Relaxed point defects in YSe2H (Pmn21)

Each is one defect in a periodic cell, named by the atoms that it adds and removes. Nearby atoms may have rearranged, and its site needn't be the most stable one. Unless it was free, the lattice is the bulk crystal's, which may come from another functional.

Se in place of one H atom (H11Se25Y12, charge +3), loosely relaxed in r2SCAN:
48
Lattice="0 6.3123 -7.0756 0 -6.3123 -7.0756 -12.7017 0 0" pbc="T T T"
Se -8.375 -0.001 -11.82
Se -4.356 0.033 -11.827
Se -0.049 0.062 -11.75
H -8.438 -1.157 -10.827
H -4.304 -1.101 -10.82
H -0.056 -1.149 -10.834
Y -2.32 1.722 -10.754
Y -6.374 1.829 -10.584
Y -10.46 1.378 -10.502
Se -8.622 3.209 -9.556
Se -0.021 -3.06 -9.538
Se -4.255 -2.98 -9.524
Se -12.687 3.155 -9.524
Se -4.243 3.258 -9.536
Se -8.483 -3 -9.441
Se -2.277 0.03 -8.336
Se -6.368 0.007 -8.238
Se -10.641 -0.05 -8.098
H -2.205 1.178 -7.352
H -10.932 -5.296 -7.313
H -6.348 -5.27 -7.294
H -2.06 -5.259 -7.324
H -6.349 1.169 -7.258
Y -0.25 -1.633 -7.229
H -10.617 1.193 -7.214
Y -8.367 4.509 -7.085
Y -4.318 -1.738 -7.02
Y -8.369 -1.623 -7.038
Y -4.193 4.484 -7.045
Y -12.672 4.606 -6.942
Se -6.432 -3.244 -5.99
Se -2.136 -3.196 -6.022
Se -6.321 3.017 -5.992
Se -1.983 2.956 -6.006
Se -10.54 3.086 -6.024
Se -10.824 -2.99 -5.679
Se -0.033 0.182 -4.87
Se -8.501 0.113 -4.674
Se -4.264 0.098 -4.699
Se -11.415 -1.57 -3.851
H -4.243 -1.065 -3.746
H -8.422 -1.046 -3.721
Y -6.343 1.816 -3.464
Y -10.545 1.926 -3.523
Y -2.223 1.794 -3.442
Se -6.28 -0.094 -1.196
Se -2.067 -0.113 -1.193
Se -10.548 -0.03 -1.205

Se in place of one H atom (H11Se25Y12, charge -1), loosely relaxed in r2SCAN:
48
Lattice="0 6.3123 -7.0756 0 -6.3123 -7.0756 -12.7017 0 0" pbc="T T T"
Se -0.029 0.149 -11.868
Se -8.532 0.173 -11.77
Se -4.225 0.166 -11.76
H -0.03 -0.98 -10.884
H -8.537 -1.001 -10.843
H -4.213 -1.012 -10.832
Y -10.699 1.925 -10.587
Y -2.057 1.932 -10.589
Y -6.377 1.818 -10.539
Se -8.498 -3.12 -9.534
Se -4.248 -3.109 -9.547
Se -0.026 -3.072 -9.504
Se -8.509 3.284 -9.492
Se -4.249 3.279 -9.484
Se -0.029 2.151 -8.652
Se -10.456 -0.155 -8.32
Se -2.303 -0.151 -8.313
Se -6.385 -0.066 -8.261
H -6.378 -5.155 -7.33
H -10.564 -5.12 -7.305
H -2.205 -5.117 -7.304
H -10.436 0.947 -7.319
H -2.326 0.952 -7.313
H -6.384 1.082 -7.295
Y -0.031 4.592 -7.22
Y -8.466 -1.836 -7.082
Y -4.295 -1.834 -7.091
Y -8.5 4.649 -7.053
Y -0.032 -1.695 -7.044
Y -4.261 4.646 -7.042
Se -10.605 -3.25 -6.065
Se -2.158 -3.25 -6.065
Se -6.375 -3.277 -5.953
Se -6.383 3.147 -6.006
Se -10.583 3.273 -5.932
Se -2.176 3.263 -5.932
Se -8.49 0.075 -4.772
Se -4.259 0.068 -4.769
Se -0.021 0.107 -4.801
H -8.498 -1.06 -3.787
H -4.259 -1.069 -3.786
Y -10.675 1.775 -3.611
Y -6.373 1.809 -3.575
Y -2.073 1.766 -3.611
Se -0.025 -2.161 -3.143
Se -10.591 0.03 -1.196
Se -6.377 -0.005 -1.213
Se -2.181 0.03 -1.192

Se in place of one H atom (H11Se25Y12, charge -3), loosely relaxed in r2SCAN:
48
Lattice="0 6.3123 -7.0756 0 -6.3123 -7.0756 -12.7017 0 0" pbc="T T T"
Se -8.437 0.032 -11.751
Se -4.167 0.038 -11.726
Se -0.039 0.035 -11.744
H -8.453 -1.135 -10.785
H -4.108 -1.14 -10.755
H -0.094 -1.132 -10.77
Y -2.101 2.055 -10.798
Y -10.577 1.68 -10.553
Y -6.327 1.681 -10.54
Se -4.077 -3.084 -9.46
Se -0.132 -3.111 -9.452
Se -8.445 3.156 -9.467
Se -8.521 -2.948 -9.352
Se -4.319 3.067 -9.373
Se -12.608 2.954 -9.312
Se -2.105 -0.052 -8.303
Se -10.552 -0.133 -8.177
Se -6.287 -0.134 -8.158
H -2.056 -5.189 -7.439
H -10.606 1.054 -7.277
H -6.304 1.07 -7.27
H -2.097 1.086 -7.331
H -10.556 -5.207 -7.222
H -6.302 -5.145 -7.21
Y -8.423 4.614 -7.11
Y -4.136 4.574 -7.056
Y -0.031 4.513 -7.05
Y -4.003 -1.804 -6.874
Y -8.447 -1.729 -6.859
Y -0.142 -1.731 -6.796
Se -2.059 -3.863 -6.524
Se -10.575 -3.255 -5.894
Se -6.287 -3.233 -5.883
Se -2.141 3.095 -5.893
Se -6.347 3.207 -5.919
Se -10.459 3.314 -5.895
Se -12.274 0.322 -4.888
Se -2.091 -1.544 -4.722
Se -4.658 0.273 -4.738
Se -8.436 0.217 -4.625
H -8.441 -0.93 -3.674
H -4.623 -0.828 -3.746
Y -1.955 1.258 -3.7
Y -10.688 1.916 -3.474
Y -6.344 2.071 -3.376
Se -2.078 -0.401 -1.364
Se -10.589 -0.009 -1.158
Se -6.29 0.048 -1.146

Se in place of one H atom (H11Se25Y12, charge +2, atomic moments summing to 0.7 μB), loosely relaxed in r2SCAN:
48
Lattice="0 6.3123 -7.0756 0 -6.3123 -7.0756 -12.7017 0 0" pbc="T T T"
Se -8.381 0.004 -11.79
Se -4.318 0.047 -11.816
Se -0.035 0.045 -11.687
H -8.428 -1.162 -10.82
H -0.056 -1.167 -10.76
H -4.304 -1.091 -10.817
Y -2.267 1.712 -10.691
Y -10.47 1.525 -10.571
Y -6.365 1.822 -10.584
Se -8.568 3.248 -9.566
Se -8.54 -3.054 -9.512
Se -4.359 -2.981 -9.514
Se -0.053 -3.045 -9.519
Se -4.226 3.236 -9.509
Se -12.685 3.256 -9.525
Se -2.142 -0.038 -8.296
Se -10.623 -0.056 -8.17
Se -6.365 -0.017 -8.249
H -6.334 -5.253 -7.308
H -2.093 -5.248 -7.298
H -6.389 1.141 -7.275
H -2.159 1.12 -7.336
H -10.596 1.157 -7.263
H -10.57 -5.116 -7.178
Y -0.087 -1.751 -7.079
Y -8.406 -1.729 -7.082
Y -8.424 4.539 -7.086
Y -4.278 -1.717 -7.021
Y -4.215 4.491 -7.037
Y -12.662 4.655 -6.924
Se -10.606 -3.32 -5.997
Se -6.372 -3.232 -5.985
Se -2.142 -3.219 -5.986
Se -6.349 3.037 -5.997
Se -2.01 3.007 -5.977
Se -10.566 3.092 -5.997
Se -0.216 0.285 -4.929
Se -8.566 0.064 -4.731
Se -4.278 0.101 -4.685
Se -11.606 -1.414 -3.954
H -8.486 -1.094 -3.769
H -4.251 -1.06 -3.73
Y -10.636 1.817 -3.511
Y -6.416 1.783 -3.509
Y -2.276 1.863 -3.408
Se -6.3 -0.087 -1.199
Se -2.099 -0.09 -1.184
Se -10.556 0.04 -1.087

Se in place of one H atom (H11Se25Y12, charge -2, atomic moments summing to 0.7 μB), loosely relaxed in r2SCAN:
48
Lattice="0 6.3123 -7.0756 0 -6.3123 -7.0756 -12.7017 0 0" pbc="T T T"
Se -0.026 0.133 -11.911
Se -8.533 0.179 -11.765
Se -4.223 0.185 -11.771
H -8.536 -1.017 -10.862
H -4.218 -1.008 -10.865
H -0.029 -0.992 -10.925
Y -6.377 1.784 -10.488
Y -10.783 1.913 -10.53
Y -1.968 1.921 -10.531
Se -8.487 -3.112 -9.525
Se -4.274 -3.114 -9.527
Se -0.029 -3.004 -9.469
Se -8.514 3.281 -9.494
Se -4.238 3.274 -9.489
Se -0.025 1.873 -8.471
Se -10.305 -0.172 -8.315
Se -2.45 -0.173 -8.319
Se -6.38 -0.103 -8.216
Y -0.028 4.45 -7.386
H -10.625 -5.136 -7.32
H -6.376 -5.145 -7.34
H -2.132 -5.138 -7.324
H -10.303 0.937 -7.326
H -2.454 0.936 -7.33
H -6.378 1.063 -7.272
Y -8.503 4.68 -7.07
Y -4.256 4.679 -7.07
Y -8.472 -1.893 -7.025
Y -4.288 -1.89 -7.03
Y -0.029 -1.517 -7.023
Se -10.662 -3.232 -6.054
Se -2.1 -3.229 -6.053
Se -6.379 3.168 -6.022
Se -6.376 -3.325 -5.911
Se -10.55 3.321 -5.932
Se -2.206 3.32 -5.937
Se -0.033 0.36 -4.899
Se -8.513 0.075 -4.753
Se -4.253 0.076 -4.755
H -8.516 -1.052 -3.756
H -4.246 -1.049 -3.758
Y -10.715 1.828 -3.614
Y -6.383 1.824 -3.596
Y -2.05 1.831 -3.614
Se -0.021 -2.262 -3.243
Se -10.613 0.027 -1.23
Se -6.38 0.016 -1.236
Se -2.147 0.026 -1.235

Y in place of one Se atom (H12Se23Y13, charge +1), loosely relaxed in r2SCAN:
48
Lattice="0 6.3123 -7.0756 0 -6.3123 -7.0756 -12.7017 0 0" pbc="T T T"
Se -8.467 -0.012 -11.735
Se -4.235 -0.01 -11.734
Se -0.002 0.042 -11.683
H -8.446 -1.193 -10.795
H -4.256 -1.187 -10.79
H 0 -1.159 -10.766
Y -10.561 1.691 -10.52
Y -6.351 1.689 -10.518
Y -2.14 1.695 -10.517
Se -8.493 -3.141 -9.495
Se -4.213 -3.141 -9.498
Se -0.004 -3.061 -9.438
Se -8.467 3.163 -9.445
Se -4.234 3.156 -9.436
Se -12.699 3.024 -9.258
Se -10.592 -0.199 -8.202
Se -2.114 -0.196 -8.204
Se -6.356 -0.143 -8.187
H -10.544 -5.213 -7.314
H -6.346 -5.244 -7.268
H -2.153 -5.212 -7.306
H -10.29 0.994 -7.309
H -2.423 0.988 -7.308
H -6.357 1.022 -7.233
Y -8.438 -1.889 -7.004
Y -4.27 -1.889 -7.004
Y -8.423 4.54 -7.048
Y -4.27 4.537 -7.041
Y -12.695 4.759 -7.032
Y -0.001 -2 -6.934
Y -12.699 1.457 -6.811
Se -6.348 3.025 -5.968
Se -6.351 -3.354 -5.931
Se -10.531 -3.339 -5.89
Se -2.174 -3.329 -5.883
Se -10.602 3.126 -5.917
Se -2.09 3.129 -5.911
Se -8.55 0.022 -4.695
Se -4.163 0.018 -4.691
H -12.694 0.998 -4.55
H -8.536 -1.128 -3.729
H -4.172 -1.127 -3.72
Y -6.357 1.731 -3.521
Y -10.658 1.764 -3.484
Y -2.056 1.761 -3.48
Se -10.526 -0.066 -1.2
Se -6.345 -0.087 -1.167
Se -2.167 -0.064 -1.192

Y in place of one Se atom (H12Se23Y13, charge +3), loosely relaxed in r2SCAN:
48
Lattice="0 6.3123 -7.0756 0 -6.3123 -7.0756 -12.7017 0 0" pbc="T T T"
Se -8.454 0.02 -11.708
Se -4.254 0.018 -11.705
Se -0.005 0.091 -11.606
H 0.001 -1.157 -10.758
H -8.424 -1.12 -10.732
H -4.28 -1.123 -10.73
Y -10.499 1.756 -10.538
Y -2.209 1.753 -10.531
Y -6.353 1.71 -10.446
Se 0 -3.162 -9.506
Se -8.34 -3.067 -9.411
Se -4.354 -3.071 -9.413
Se -8.472 3.213 -9.401
Se -4.235 3.209 -9.395
Se 0 3.147 -9.276
Se -10.584 -0.209 -8.268
Se -2.109 -0.214 -8.265
Se -6.348 -0.101 -8.104
H -10.184 0.847 -7.277
H -2.501 0.838 -7.267
H -6.351 -5.291 -7.184
H -10.495 -5.229 -7.222
H -2.211 -5.227 -7.223
H -6.348 1.067 -7.146
Y -12.694 1.438 -7.041
Y -0.003 4.965 -6.983
Y -0.002 -2.093 -6.932
Y -8.385 -1.842 -6.898
Y -4.31 -1.845 -6.903
Y -8.415 4.481 -6.94
Y -4.285 4.481 -6.938
Se -10.52 -3.362 -5.928
Se -2.176 -3.362 -5.92
Se -6.348 -3.348 -5.861
Se -6.351 2.966 -5.878
Se -10.743 3.075 -5.876
Se -1.956 3.068 -5.88
H -0.006 -0.294 -5.796
Se -8.561 0.007 -4.591
Se -4.14 0.006 -4.595
H -8.562 -1.153 -3.616
H -4.14 -1.15 -3.618
Y -6.348 1.62 -3.446
Y -10.405 1.869 -3.306
Y -2.292 1.865 -3.313
Se -10.471 -0.073 -1.132
Se -6.351 -0.144 -1.063
Se -2.235 -0.071 -1.133

Y in place of one Se atom (H12Se23Y13, charge +5), loosely relaxed in r2SCAN:
48
Lattice="0 6.3123 -7.0756 0 -6.3123 -7.0756 -12.7017 0 0" pbc="T T T"
Se -8.374 0.009 -11.817
Se -4.333 0.01 -11.813
Se -0.005 0.176 -11.34
H -8.407 -1.137 -10.822
H -4.296 -1.135 -10.818
Y -10.3 1.745 -10.714
Y -2.408 1.75 -10.71
H -0.003 -1.161 -10.606
Y -6.355 1.742 -10.518
Se -12.7 -3.213 -9.718
Se -0.001 3.203 -9.657
Se -8.316 -2.959 -9.529
Se -4.385 -2.961 -9.526
Se -8.456 3.294 -9.533
Se -4.255 3.294 -9.53
Se -10.67 -0.086 -8.222
Se -6.351 -0.066 -8.189
Se -2.031 -0.083 -8.216
H -10.529 -5.184 -7.392
H -2.177 -5.186 -7.389
H -6.351 -5.235 -7.303
Y -12.699 1.739 -7.312
Y 0 -2.206 -7.238
H -10.148 0.834 -7.165
H -2.544 0.836 -7.153
H -6.353 1.111 -7.23
Y -8.39 4.545 -7.077
Y -4.314 4.545 -7.073
Y -8.348 -1.826 -6.986
Y -4.352 -1.823 -6.986
Y 0.001 5.26 -6.729
Se -10.559 -3.315 -6.05
Se -6.348 -3.348 -5.958
Se -2.141 -3.311 -6.045
Se -6.353 3.004 -6.022
Se -10.787 3.211 -5.974
Se -1.912 3.212 -5.976
Se -8.549 0.068 -4.73
Se -4.151 0.069 -4.729
H -8.585 -1.08 -3.744
H -4.117 -1.077 -3.743
Y -6.35 1.696 -3.568
Y -10.311 1.912 -3.412
Y -2.388 1.914 -3.411
H -12.697 -1.634 -2.38
Se -10.54 -0.063 -1.256
Se -2.165 -0.064 -1.253
Se -6.351 -0.075 -1.2

Y in place of one Se atom (H12Se23Y13, charge -1), loosely relaxed in r2SCAN:
48
Lattice="0 6.3123 -7.0756 0 -6.3123 -7.0756 -12.7017 0 0" pbc="T T T"
Se -8.468 -0.037 -11.716
Se -4.227 -0.006 -11.64
Se -0.019 0.075 -11.616
H -8.41 -1.188 -10.753
H -4.346 -1.182 -10.718
H -12.692 -1.139 -10.748
Y -10.588 1.691 -10.48
Y -6.342 1.7 -10.541
Y -2.137 1.664 -10.107
Se -8.485 -3.185 -9.494
Se -4.385 -3.197 -9.382
Se -8.452 3.118 -9.382
Se -12.535 3.263 -9.369
Se -4.377 3.289 -9.444
Se -12.602 -3.374 -9.321
Se -2.019 -0.533 -8.268
Se -10.64 -0.223 -8.205
Se -6.331 -0.131 -8.159
H -1.995 2.187 -8.145
H -6.385 -5.307 -7.197
H -10.391 -5.158 -7.216
H -10.402 0.899 -7.232
H -6.366 1.033 -7.207
H -2.239 -5.168 -7.083
Y -8.421 -1.902 -7.014
Y -4.109 -1.816 -6.951
Y -0.373 1.448 -7.047
Y -0.002 4.841 -7.034
Y -8.491 4.418 -6.943
Y -4.204 4.447 -6.921
Y -0.083 -2.032 -6.84
Se -10.479 -3.372 -5.894
Se -6.321 -3.297 -5.909
Se -10.752 2.996 -5.94
Se -6.35 2.963 -5.871
Se -2.2 -3.391 -5.685
H -12.627 -0.215 -5.718
Se -1.979 3.346 -5.589
Se -8.506 -0.11 -4.637
Se -4.164 -0.01 -4.585
H -8.512 -1.275 -3.672
H -4.223 -1.19 -3.618
Y -6.367 1.601 -3.45
Y -10.558 1.672 -3.482
Y -2.19 1.828 -3.325
Se -10.444 -0.051 -1.079
Se -6.365 -0.179 -1.045
Se -2.257 -0.007 -1.027

Y in place of one Se atom (H12Se23Y13, charge -3), loosely relaxed in r2SCAN:
48
Lattice="0 6.3123 -7.0756 0 -6.3123 -7.0756 -12.7017 0 0" pbc="T T T"
Se -8.516 -0.052 -11.623
Se -4.172 -0.045 -11.63
Se -12.697 0.143 -11.615
H -0.005 -1.096 -10.798
H -8.419 -1.264 -10.741
H -4.28 -1.256 -10.745
Y -6.344 1.658 -10.586
Y -10.662 1.653 -10.069
Y -2.021 1.662 -10.07
Se -12.685 3.568 -9.563
Se -8.532 -3.338 -9.501
Se -4.177 -3.323 -9.514
Se -8.337 3.188 -9.412
Se -4.352 3.167 -9.385
Se -0.007 -3.607 -9.335
Se -6.361 -0.238 -8.224
Se -10.769 -0.479 -8.076
Se -1.947 -0.462 -8.054
H -10.904 2.156 -8.136
H -1.764 2.167 -8.143
H -6.357 0.902 -7.261
H -10.357 -5.157 -7.205
H -6.349 -5.236 -7.173
H -2.348 -5.154 -7.213
Y -12.691 1.602 -7.195
Y -8.626 -1.949 -7.072
Y -4.09 -1.948 -7.072
Y -0.004 5.026 -7.142
Y -0.009 -2.221 -6.998
Y -8.493 4.446 -6.95
Y -4.217 4.452 -6.935
Se -6.354 -3.354 -5.969
Se -6.351 2.974 -5.856
Se -10.515 -3.445 -5.729
Se -2.197 -3.43 -5.716
Se -10.778 3.378 -5.713
Se -1.916 3.373 -5.727
H 0 0.816 -4.837
Se -8.462 -0.133 -4.68
Se -4.254 -0.146 -4.661
H -8.45 -1.281 -3.686
H -4.259 -1.292 -3.666
Y -10.713 1.546 -3.693
Y -1.998 1.546 -3.702
Y -6.356 1.609 -3.432
Se -10.352 -0.015 -1.122
Se -2.359 -0.01 -1.123
Se -6.35 -0.15 -1.012

Y in place of one Se atom (H12Se23Y13, charge +2, atomic moments summing to 0.6 μB), loosely relaxed in r2SCAN:
48
Lattice="0 6.3123 -7.0756 0 -6.3123 -7.0756 -12.7017 0 0" pbc="T T T"
Se -8.45 0.017 -11.705
Se -4.256 0.017 -11.704
Se -0.003 0.059 -11.639
H 0 -1.153 -10.744
H -8.418 -1.129 -10.734
H -4.286 -1.13 -10.735
Y -10.533 1.733 -10.538
Y -6.352 1.715 -10.452
Y -2.172 1.733 -10.533
Se -8.367 -3.082 -9.422
Se -4.335 -3.082 -9.423
Se 0.001 -3.147 -9.445
Se -8.48 3.192 -9.401
Se -4.224 3.19 -9.398
Se 0.001 3.134 -9.332
Se -10.573 -0.205 -8.245
Se -2.124 -0.207 -8.242
Se -6.352 -0.098 -8.11
H -10.2 0.872 -7.263
H -2.49 0.866 -7.254
H -6.351 -5.292 -7.2
H -10.495 -5.222 -7.241
H -2.204 -5.219 -7.243
H -6.348 1.074 -7.153
Y -12.697 1.473 -7.016
Y -8.44 4.489 -6.95
Y 0 4.818 -7.004
Y 0.001 -2.017 -6.879
Y -8.398 -1.848 -6.917
Y -4.3 -1.848 -6.92
Y -4.26 4.492 -6.95
Se -10.516 -3.351 -5.917
Se -6.348 -3.337 -5.864
Se -2.181 -3.345 -5.908
Se -6.349 2.983 -5.895
Se -10.677 3.072 -5.847
Se -2.02 3.072 -5.85
H -0.002 -0.225 -5.679
Se -8.547 0.002 -4.603
Se -4.156 0.002 -4.604
H -8.546 -1.16 -3.634
H -4.155 -1.157 -3.633
Y -6.351 1.645 -3.461
Y -10.451 1.844 -3.327
Y -2.25 1.846 -3.331
Se -10.488 -0.073 -1.137
Se -6.352 -0.14 -1.081
Se -2.214 -0.07 -1.137

Y in place of one Se atom (H12Se23Y13, charge +4, atomic moments summing to 0.5 μB), loosely relaxed in r2SCAN:
48
Lattice="0 6.3123 -7.0756 0 -6.3123 -7.0756 -12.7017 0 0" pbc="T T T"
Se -8.364 0.027 -11.823
Se -4.344 0.026 -11.823
Se -0.004 0.166 -11.529
H -8.382 -1.113 -10.829
H -4.322 -1.114 -10.829
H -0.001 -1.124 -10.723
Y -10.337 1.751 -10.733
Y -2.372 1.751 -10.731
Y -6.352 1.777 -10.52
Se -0.001 -3.119 -9.656
Se -8.313 -2.975 -9.522
Se -4.388 -2.975 -9.521
Se -0.003 3.089 -9.515
Se -8.473 3.293 -9.519
Se -4.233 3.292 -9.513
Se -10.606 -0.081 -8.351
Se -2.094 -0.081 -8.345
Se -6.352 -0.052 -8.2
H -10.142 0.954 -7.367
H -2.553 0.953 -7.358
H -10.594 -5.198 -7.328
H -6.351 -5.225 -7.298
H -2.108 -5.197 -7.327
H -6.353 1.119 -7.241
Y 0.001 -2.042 -7.122
Y -8.383 4.54 -7.063
Y -4.321 4.542 -7.062
Y -8.379 -1.794 -6.992
Y -4.322 -1.793 -6.995
Y -12.699 1.546 -7.032
Y -12.7 5.046 -6.831
Se -10.548 -3.293 -6.05
Se -2.151 -3.288 -6.046
Se -6.351 3.006 -6.002
Se -1.987 3.144 -5.953
Se -6.349 -3.302 -5.946
Se -10.712 3.142 -5.949
Se -8.583 0.077 -4.702
Se -4.119 0.076 -4.703
H -8.579 -1.078 -3.725
H -4.122 -1.078 -3.725
Y -6.349 1.678 -3.565
Y -10.366 1.922 -3.35
Y -2.336 1.923 -3.354
H -0.005 -1.762 -2.395
Se -10.546 -0.068 -1.209
Se -6.352 -0.071 -1.185
Se -2.158 -0.067 -1.207

Y in place of one Se atom (H12Se23Y13, charge -2, atomic moments summing to 0.6 μB), loosely relaxed in r2SCAN:
48
Lattice="0 6.3123 -7.0756 0 -6.3123 -7.0756 -12.7017 0 0" pbc="T T T"
Se -8.518 -0.037 -11.628
Se -4.173 -0.033 -11.63
Se -12.697 0.138 -11.595
H -0.002 -1.102 -10.784
H -8.427 -1.243 -10.737
H -4.274 -1.238 -10.739
Y -6.346 1.665 -10.573
Y -10.633 1.654 -10.089
Y -2.056 1.658 -10.091
Se -8.526 -3.318 -9.509
Se -4.181 -3.312 -9.514
Se -12.691 3.561 -9.536
Se -0.004 -3.627 -9.354
Se -8.348 3.198 -9.403
Se -4.342 3.182 -9.385
Se -6.359 -0.243 -8.226
H -10.914 2.12 -8.154
H -1.763 2.125 -8.16
Se -10.779 -0.492 -8.083
Se -1.936 -0.481 -8.066
H -6.356 0.897 -7.262
H -6.351 -5.234 -7.172
H -2.34 -5.151 -7.213
H -10.367 -5.146 -7.201
Y -12.695 1.603 -7.228
Y -8.613 -1.946 -7.057
Y -4.1 -1.946 -7.055
Y -0.001 5.024 -7.109
Y -0.008 -2.242 -7.03
Y -8.469 4.46 -6.941
Y -4.237 4.463 -6.931
Se -6.354 -3.353 -5.964
Se -6.351 2.967 -5.862
Se -10.527 -3.441 -5.728
Se -2.183 -3.433 -5.721
Se -10.772 3.356 -5.741
Se -1.922 3.356 -5.747
H -0.001 0.812 -4.843
Se -8.465 -0.134 -4.673
Se -4.247 -0.143 -4.661
H -8.457 -1.283 -3.677
H -4.247 -1.289 -3.662
Y -10.66 1.569 -3.668
Y -2.051 1.57 -3.674
Y -6.355 1.605 -3.439
Se -10.364 -0.012 -1.11
Se -2.343 -0.015 -1.118
Se -6.35 -0.141 -1.017

Y in place of one Se atom (H12Se23Y13, charge -4, atomic moments summing to 0.7 μB), relaxed in r2SCAN:
48
Lattice="0 6.3123 -7.0756 0 -6.3123 -7.0756 -12.7017 0 0" pbc="T T T"
Se -0.005 0.055 -11.73
Se -8.547 -0.043 -11.622
Se -4.167 -0.044 -11.626
H -0.002 -1.091 -10.794
H -8.413 -1.231 -10.723
H -4.293 -1.234 -10.725
Y -6.353 1.677 -10.585
Y -10.885 1.782 -10.181
Y -1.827 1.782 -10.176
Se -8.488 -3.345 -9.454
Se -4.204 -3.342 -9.465
Se -8.427 3.091 -9.35
Se -4.284 3.083 -9.339
Se 0 -3.512 -9.083
H -11.577 2.619 -8.316
H -1.125 2.62 -8.31
Se -6.354 -0.214 -8.226
Se -10.702 -0.311 -8.011
Se -2.007 -0.308 -8.018
Y 0.001 4.375 -7.707
H -6.35 0.932 -7.262
H -10.467 -5.29 -7.172
H -6.351 -5.324 -7.179
H -2.239 -5.276 -7.165
Y -8.607 -1.896 -7.071
Y -4.098 -1.898 -7.077
Y -0.002 1.382 -6.881
Y -8.539 4.395 -6.9
Y -4.153 4.395 -6.892
Y 0 -2.101 -6.567
Se -10.373 -3.607 -5.88
Se -2.33 -3.608 -5.887
Se -6.351 -3.266 -5.913
Se -6.349 2.93 -5.848
Se -10.734 3.207 -5.681
Se -1.961 3.207 -5.67
Se -8.533 -0.138 -4.611
Se -4.172 -0.149 -4.607
H -12.694 1.001 -4.569
H -8.485 -1.298 -3.643
H -4.221 -1.308 -3.639
Se -0.009 -2.244 -3.528
Y -10.755 1.579 -3.472
Y -1.931 1.555 -3.474
Y -6.346 1.566 -3.426
Se -10.406 -0.151 -1.119
Se -2.292 -0.148 -1.108
Se -6.345 -0.218 -1.004

H in place of one Se atom (H13Se23Y12, charge +1), loosely relaxed in r2SCAN:
48
Lattice="0 6.3123 -7.0756 0 -6.3123 -7.0756 -12.7017 0 0" pbc="T T T"
Se -8.467 0.081 -11.815
Se -4.233 0.081 -11.814
Se 0 0.079 -11.849
H -12.7 -1.065 -10.895
H -8.45 -1.051 -10.835
H -4.251 -1.051 -10.836
Y -10.595 1.776 -10.599
Y -6.35 1.768 -10.575
Y -2.104 1.778 -10.597
Se 0.001 -3.243 -9.647
Se -8.363 -3.033 -9.478
Se -4.341 -3.037 -9.474
Se -12.699 3.224 -9.513
Se -8.479 3.232 -9.506
Se -4.221 3.233 -9.506
Se -10.602 -0.104 -8.262
Se -2.097 -0.102 -8.257
Se -6.349 -0.058 -8.219
H -10.607 -5.287 -7.313
H -6.352 -5.261 -7.273
H -2.093 -5.287 -7.313
Y -12.7 -1.95 -7.279
H -10.664 1.036 -7.281
H -2.036 1.038 -7.276
H -6.351 1.111 -7.269
Y -8.458 -1.751 -6.998
Y -4.242 -1.751 -6.995
Y -8.473 4.485 -7.016
Y -4.229 4.488 -7.017
Y -0.001 4.468 -7.045
Se -10.617 -3.207 -5.986
Se -2.078 -3.202 -5.983
Se -6.35 -3.234 -5.947
Se -10.597 2.971 -5.935
Se -6.349 3.019 -5.948
Se -2.104 2.971 -5.932
H -0.006 0.37 -4.683
Se -8.505 -0.012 -4.626
Se -4.194 -0.007 -4.623
H -12.689 -0.159 -4.169
H -8.487 -1.197 -3.662
H -4.21 -1.193 -3.66
Y -6.355 1.685 -3.512
Y -10.382 1.829 -3.413
Y -2.318 1.832 -3.411
Se -10.592 -0.128 -1.197
Se -2.11 -0.125 -1.198
Se -6.353 -0.113 -1.145

H in place of one Y atom (H13Se24Y11, charge -2), loosely relaxed in r2SCAN:
48
Lattice="0 6.3123 -7.0756 0 -6.3123 -7.0756 -12.7017 0 0" pbc="T T T"
Se -4.226 0.077 -11.852
Se -8.422 0.084 -11.834
Se -12.686 0.067 -11.731
H -8.364 -1.085 -10.896
H -4.246 -1.099 -10.915
Y -6.332 1.852 -10.688
Y -10.66 1.655 -10.557
Y -1.97 1.617 -10.509
H -12.693 -1.922 -10.343
Se -4.218 -3.089 -9.586
Se -4.175 3.231 -9.574
Se -8.455 3.254 -9.597
Se -8.456 -3.111 -9.547
Se -12.691 3.21 -9.454
Se -12.697 -3.09 -9.401
Se -10.474 -0.042 -8.279
Se -6.355 0.025 -8.323
Se -2.088 -0.095 -8.247
H -6.314 -5.166 -7.387
H -10.378 1.137 -7.369
H -6.354 1.193 -7.358
H -2.149 -5.162 -7.35
H -2.207 1.091 -7.348
Y -8.472 -1.718 -7.163
Y -4.23 -1.639 -7.224
Y -8.58 4.642 -7.174
Y -4.203 4.55 -7.135
Y -12.569 4.732 -6.998
H -10.502 -4.392 -6.831
H -0.99 -2.716 -6.215
Se -6.276 -3.167 -6.076
Se -6.37 3.116 -6.062
Se -2.075 3.176 -6.003
Se -2.311 -3.308 -5.942
Se -10.546 -3.19 -5.938
Se -10.542 3.134 -5.904
Se -4.227 0.071 -4.777
Se -8.461 0.022 -4.748
Se -12.696 0.076 -4.745
H -8.418 -1.167 -3.796
H -4.224 -1.105 -3.831
H -0.017 -1.028 -3.738
Y -6.352 1.8 -3.615
Y -2.051 1.763 -3.643
Y -10.619 1.635 -3.48
Se -6.325 -0.027 -1.252
Se -2.087 -0.012 -1.233
Se -10.574 0.021 -1.147
